Relaxed surfaces of CoRhPd6Y8Sb8 (F-43m)

Miller indices refer to the conventional cell with roughly a = 13.0 Å. A slab's termination, or an adsorbate's site, needn't be the most stable one. Unless it was free, the lattice is the bulk crystal's, which may come from another functional.

A (100) slab (2 Co, 12 Pd, 2 Rh, 16 Sb and 16 Y atoms, net moment 3 μB), relaxed in r2SCAN+rVV10 with the first 20 atoms held:
48
Lattice="9.2305 0 0 0 9.2305 0 0 0 28.3528" pbc="T T F"
Sb 2.271 0 12.52
Sb 6.959 0 12.52
Y 0 2.291 12.531
Sb 2.368 4.615 12.501
Sb 6.862 4.615 12.501
Y 0 6.94 12.531
Y 4.615 2.292 12.558
Y 4.615 6.939 12.558
Pd 2.313 2.302 14.176
Pd 6.917 2.302 14.176
Pd 2.313 6.928 14.176
Pd 6.917 6.928 14.176
Y 2.324 0 15.795
Y 6.907 0 15.795
Sb 4.615 2.344 15.833
Y 2.324 4.615 15.821
Y 6.906 4.615 15.821
Sb 4.615 6.886 15.833
Sb 0 2.247 15.852
Sb 0 6.984 15.852
Pd 2.333 6.91 8.02
Pd 6.898 6.91 8.02
Sb 0 2.306 9.249
Y 2.268 0.153 9.326
Y 6.962 0.153 9.326
Sb 4.615 2.375 9.348
Y 2.297 4.449 9.317
Y 6.933 4.449 9.317
Sb 4.615 6.832 9.348
Sb 0 6.967 9.252
Pd 0 4.648 10.925
Co 4.615 4.634 10.916
Rh 0 9.2 10.923
Pd 4.615 9.202 10.933
Pd 0 4.655 17.43
Rh 4.615 4.669 17.436
Co 0 9.167 17.447
Pd 4.615 9.195 17.42
Y 0 2.309 18.966
Y 4.615 2.344 18.966
Sb 2.224 9.158 19.026
Sb 7.007 9.158 19.026
Sb 2.327 4.685 19.132
Sb 6.903 4.685 19.132
Y 0 6.891 19.11
Y 4.615 6.885 19.073
Pd 2.302 2.282 20.371
Pd 6.929 2.282 20.371

A (100) slab (2 Co, 12 Pd, 2 Rh, 16 Sb and 16 Y atoms, net moment 2.7 μB), relaxed in r2SCAN+rVV10 with the first 24 atoms held:
48
Lattice="9.2305 0 0 0 9.2305 0 0 0 26.7345" pbc="T T F"
Sb 2.247 0 10.882
Sb 6.984 0 10.882
Y 0 2.324 10.94
Y 4.615 2.324 10.913
Sb 2.344 4.615 10.901
Sb 6.886 4.615 10.901
Y 0 6.907 10.94
Y 4.615 6.906 10.913
Pd 2.302 2.313 12.558
Pd 6.928 2.313 12.558
Pd 2.302 6.917 12.558
Pd 6.928 6.917 12.558
Y 2.291 0 14.203
Y 6.94 0 14.203
Sb 0 2.271 14.215
Sb 4.615 2.368 14.234
Y 2.292 4.615 14.176
Y 6.939 4.615 14.176
Sb 4.615 6.862 14.234
Sb 0 6.959 14.215
Rh 0 0 15.821
Pd 4.615 0 15.831
Pd 0 4.615 15.812
Co 4.615 4.615 15.821
Sb 4.615 2.314 7.619
Sb 4.615 6.916 7.619
Y 2.345 0 7.671
Y 6.886 0 7.671
Sb 0 2.217 7.724
Y 2.371 4.615 7.712
Y 6.86 4.615 7.712
Sb 0 7.013 7.724
Co 0 0 9.266
Pd 4.615 0 9.315
Pd 0 4.615 9.304
Rh 4.615 4.615 9.308
Y 0 2.291 17.393
Y 4.615 2.323 17.379
Sb 2.392 4.615 17.409
Sb 6.838 4.615 17.409
Y 0 6.94 17.393
Y 4.615 6.908 17.379
Sb 2.276 0 17.532
Sb 6.954 0 17.532
Pd 2.315 2.34 18.831
Pd 6.916 2.34 18.831
Pd 2.315 6.891 18.831
Pd 6.916 6.891 18.831

A (110) slab (4 Co, 24 Pd, 4 Rh, 32 Sb and 32 Y atoms, net moment 5.8 μB), relaxed in r2SCAN+rVV10 with the first 48 atoms held:
96
Lattice="9.2305 0 0 0 13.0528 0 0 0 31.5142" pbc="T T F"
Co 0 0 12.265
Pd 4.615 0.009 12.265
Y 2.324 1.645 12.265
Y 6.907 1.645 12.265
Sb 2.271 4.92 12.265
Sb 6.959 4.92 12.265
Rh 0 6.526 12.265
Pd 4.615 6.517 12.265
Y 2.291 8.145 12.265
Y 6.94 8.145 12.265
Sb 2.247 11.465 12.265
Sb 6.984 11.465 12.265
Sb 0 1.587 14.512
Sb 0 8.133 14.536
Sb 4.615 1.606 14.609
Pd 2.313 3.263 14.567
Pd 6.917 3.263 14.567
Y 0 4.908 14.556
Y 4.615 4.882 14.557
Sb 4.615 8.114 14.634
Pd 2.302 9.79 14.578
Pd 6.928 9.79 14.578
Y 0 11.408 14.589
Y 4.615 11.435 14.59
Rh 4.615 0 16.88
Y 2.324 1.618 16.88
Y 6.906 1.618 16.88
Sb 2.368 4.939 16.88
Sb 6.862 4.939 16.88
Pd 0 6.536 16.88
Co 4.615 6.526 16.88
Y 2.292 8.171 16.88
Y 6.939 8.171 16.88
Sb 2.344 11.446 16.88
Sb 6.886 11.446 16.88
Pd 0 13.043 16.88
Sb 4.615 8.114 19.127
Sb 0 1.587 19.249
Sb 4.615 1.606 19.152
Pd 2.313 3.263 19.193
Pd 6.917 3.263 19.193
Y 0 4.908 19.205
Y 4.615 4.882 19.204
Sb 0 8.133 19.224
Pd 2.302 9.79 19.183
Pd 6.928 9.79 19.183
Y 0 11.408 19.172
Y 4.615 11.435 19.171
Sb 2.339 11.432 7.548
Sb 6.892 11.432 7.548
Sb 2.352 4.922 7.559
Sb 6.878 4.922 7.559
Y 2.372 1.631 7.674
Y 6.859 1.631 7.674
Y 2.406 8.156 7.669
Y 6.824 8.156 7.669
Co 4.615 6.346 7.767
Pd 0 6.536 7.769
Pd 0 13.017 7.783
Rh 4.615 -0.001 7.86
Sb 4.615 1.63 9.942
Y 0 4.92 9.936
Sb 4.615 8.104 9.924
Sb 0 8.153 9.946
Pd 2.305 9.744 9.939
Pd 6.925 9.744 9.939
Y 0 11.412 9.928
Y 4.615 11.428 9.924
Sb 0 1.605 9.989
Pd 2.306 3.227 9.962
Pd 6.925 3.227 9.962
Y 4.615 4.905 9.973
Co 0 0.005 21.542
Y 2.327 1.631 21.497
Y 6.904 1.631 21.497
Sb 2.277 4.933 21.516
Sb 6.954 4.933 21.516
Rh 0 6.443 21.493
Pd 4.615 6.486 21.494
Y 2.284 8.149 21.514
Y 6.947 8.149 21.514
Sb 2.235 11.483 21.503
Sb 6.996 11.483 21.503
Pd 4.615 13.004 21.49
Sb 0 1.558 23.717
Pd 2.328 3.249 23.656
Pd 6.903 3.249 23.656
Y 0 4.974 23.748
Pd 2.318 9.787 23.652
Pd 6.912 9.787 23.652
Y 4.615 4.917 23.758
Y 0 11.4 23.765
Y 4.615 11.43 23.755
Sb 4.615 1.599 23.944
Sb 0 8.144 23.888
Sb 4.615 8.141 23.907

A (210) slab (4 Co, 24 Pd, 4 Rh, 32 Sb and 32 Y atoms, net moment 6.7 μB), relaxed in r2SCAN+rVV10 with the first 36 atoms held:
96
Lattice="13.0538 0 0 6.5269 14.5937 0 0 0 26.2688" pbc="T T F"
Y 1.62 2.194 11.319
Y 8.17 2.181 11.287
Sb 11.448 2.199 11.337
Y 4.884 9.468 11.307
Sb 8.116 9.543 11.284
Y 11.434 9.502 11.298
Sb 14.66 9.519 11.291
Sb 4.938 2.208 11.361
Pd 9.79 0.002 12.026
Pd 6.519 7.296 12.033
Pd 13.062 7.296 12.033
Pd 9.79 14.589 12.039
Sb 11.448 12.392 12.728
Y 14.674 12.397 12.746
Sb 17.992 12.383 12.704
Sb 8.116 5.048 12.781
Y 4.884 5.123 12.758
Y 11.434 5.089 12.767
Sb 14.66 5.072 12.774
Y 8.17 12.41 12.778
Co 6.527 2.917 13.492
Rh 13.054 2.917 13.492
Pd 9.79 10.223 13.496
Pd 16.317 10.206 13.488
Y 4.884 0.711 14.226
Y 11.434 0.745 14.217
Sb 1.606 0.762 14.21
Sb 8.116 0.787 14.203
Y 8.147 8.032 14.238
Y 14.697 8.018 14.206
Sb 4.921 8.036 14.256
Sb 11.465 8.045 14.28
Pd 3.263 5.839 14.945
Pd 9.79 5.833 14.958
Pd 6.535 13.133 14.951
Pd 13.046 13.133 14.951
Rh 6.522 5.66 7.919
Pd 16.353 12.937 7.907
Pd 9.805 12.982 7.902
Co 13.058 5.58 8.041
Sb 1.662 3.636 8.266
Sb 8.178 3.623 8.272
Sb 11.483 10.891 8.26
Y 4.913 3.706 8.433
Y 11.457 3.713 8.446
Sb 5.031 10.925 8.419
Y 8.176 10.949 8.455
Y 14.603 10.961 8.466
Pd 6.597 1.528 9.227
Pd 13.108 1.51 9.239
Pd 9.836 8.817 9.245
Pd 16.354 8.806 9.244
Y 8.148 6.511 9.845
Sb 4.88 6.59 9.772
Sb 11.421 6.588 9.761
Sb 8.094 13.817 9.84
Sb 14.649 13.877 9.766
Y 14.666 6.504 9.863
Y 11.466 13.806 9.88
Y 17.964 13.845 9.889
Pd 3.302 4.378 10.608
Pd 9.809 4.364 10.598
Co 6.534 11.668 10.56
Rh 13.106 11.673 10.593
Sb 4.911 3.65 15.628
Y 8.132 3.65 15.692
Y 14.667 3.64 15.678
Sb 11.414 3.66 15.665
Y 4.888 10.924 15.7
Sb 14.611 10.906 15.713
Sb 8.095 10.951 15.72
Y 11.389 10.962 15.683
Pd 9.801 1.462 16.344
Pd 3.282 1.457 16.35
Rh 6.571 8.758 16.356
Co 13.022 8.751 16.428
Sb 14.584 6.609 17.097
Sb 8.107 6.551 17.181
Y 11.304 6.621 17.194
Y 4.853 6.684 17.174
Sb 11.383 13.836 17.203
Sb 17.895 13.837 17.173
Y 8.067 13.983 17.187
Y 14.597 13.972 17.196
Pd 6.525 4.324 17.739
Pd 13.046 4.33 17.742
Pd 9.764 11.637 17.738
Pd 16.297 11.63 17.73
Y 5.039 2.01 18.441
Y 11.554 2.007 18.438
Y 8.18 9.316 18.443
Y 14.901 9.274 18.452
Sb 11.57 9.471 18.507
Sb 1.722 2.212 18.643
Sb 8.242 2.187 18.647
Sb 4.969 9.493 18.642

A (111) slab (4 Co, 24 Pd, 4 Rh, 32 Sb and 32 Y atoms, net moment 12.4 μB), relaxed in r2SCAN+rVV10 with the first 48 atoms held:
96
Lattice="9.2305 0 0 0 15.9868 0 0 0 28.5271" pbc="T T F"
Sb 4.615 2.663 11.387
Sb 0 10.656 11.387
Sb 0 2.622 11.478
Sb 2.344 6.681 11.477
Sb 6.886 6.681 11.477
Sb 4.615 10.615 11.478
Sb 2.271 14.674 11.477
Sb 6.959 14.674 11.477
Rh 0 -0.001 12.405
Pd 2.302 3.999 12.4
Pd 6.928 3.999 12.4
Pd 0 7.985 12.399
Rh 4.615 7.993 12.405
Pd 2.313 11.992 12.4
Pd 6.917 11.992 12.4
Pd 4.615 15.978 12.399
Y 2.291 1.32 13.339
Y 6.94 1.32 13.339
Y 0 5.326 13.326
Y 4.615 5.349 13.341
Y 2.324 9.314 13.339
Y 6.906 9.314 13.339
Y 0 13.342 13.341
Y 4.615 13.32 13.326
Sb 0 -0.001 15.186
Sb 4.615 7.993 15.186
Sb 2.247 4.032 15.256
Sb 6.984 4.032 15.256
Sb 0 7.921 15.255
Sb 2.368 12.025 15.256
Sb 6.862 12.025 15.256
Sb 4.615 15.915 15.255
Pd 2.302 1.328 16.177
Pd 6.928 1.328 16.177
Co 0 5.328 16.173
Pd 4.615 5.336 16.178
Pd 2.313 9.321 16.177
Pd 6.917 9.321 16.177
Pd 0 13.329 16.178
Co 4.615 13.321 16.173
Y 0 2.643 17.12
Y 4.615 2.665 17.136
Y 2.324 6.671 17.123
Y 6.907 6.671 17.123
Y 4.615 10.637 17.12
Y 0 10.658 17.136
Y 2.292 14.664 17.123
Y 6.939 14.664 17.123
Sb 2.391 1.38 7.891
Sb 6.839 1.38 7.891
Sb 4.615 5.232 7.891
Sb 0 5.328 7.904
Sb 2.224 9.374 7.891
Sb 7.007 9.374 7.891
Sb 0 13.225 7.891
Sb 4.615 13.322 7.904
Co 4.615 2.663 8.466
Co 0 10.656 8.466
Pd 0 2.685 8.619
Pd 2.289 6.648 8.618
Pd 6.942 6.648 8.618
Pd 4.615 10.678 8.619
Pd 2.326 14.642 8.618
Pd 6.904 14.642 8.618
Y 0 -0.001 9.551
Y 4.615 0.019 9.586
Y 2.326 3.985 9.586
Y 6.905 3.985 9.586
Y 0 8.012 9.586
Y 4.615 7.992 9.551
Y 2.289 11.978 9.586
Y 6.941 11.978 9.586
Sb 0 5.328 18.917
Sb 4.615 13.322 18.917
Sb 2.33 1.346 19.031
Sb 6.901 1.346 19.031
Sb 4.615 5.303 19.027
Sb 2.285 9.34 19.031
Sb 6.945 9.34 19.031
Sb 0 13.296 19.027
Pd 0 2.662 19.946
Rh 4.615 2.666 19.885
Rh 0 10.659 19.885
Pd 4.615 10.656 19.946
Pd 2.307 6.661 19.95
Pd 6.923 6.661 19.95
Pd 2.308 14.654 19.95
Pd 6.923 14.654 19.95
Y 4.615 0.035 20.832
Y 2.342 3.98 20.831
Y 6.888 3.98 20.831
Y 0 8.028 20.832
Y 4.615 7.99 20.818
Y 2.273 11.973 20.831
Y 6.958 11.973 20.831
Y 0 15.983 20.818
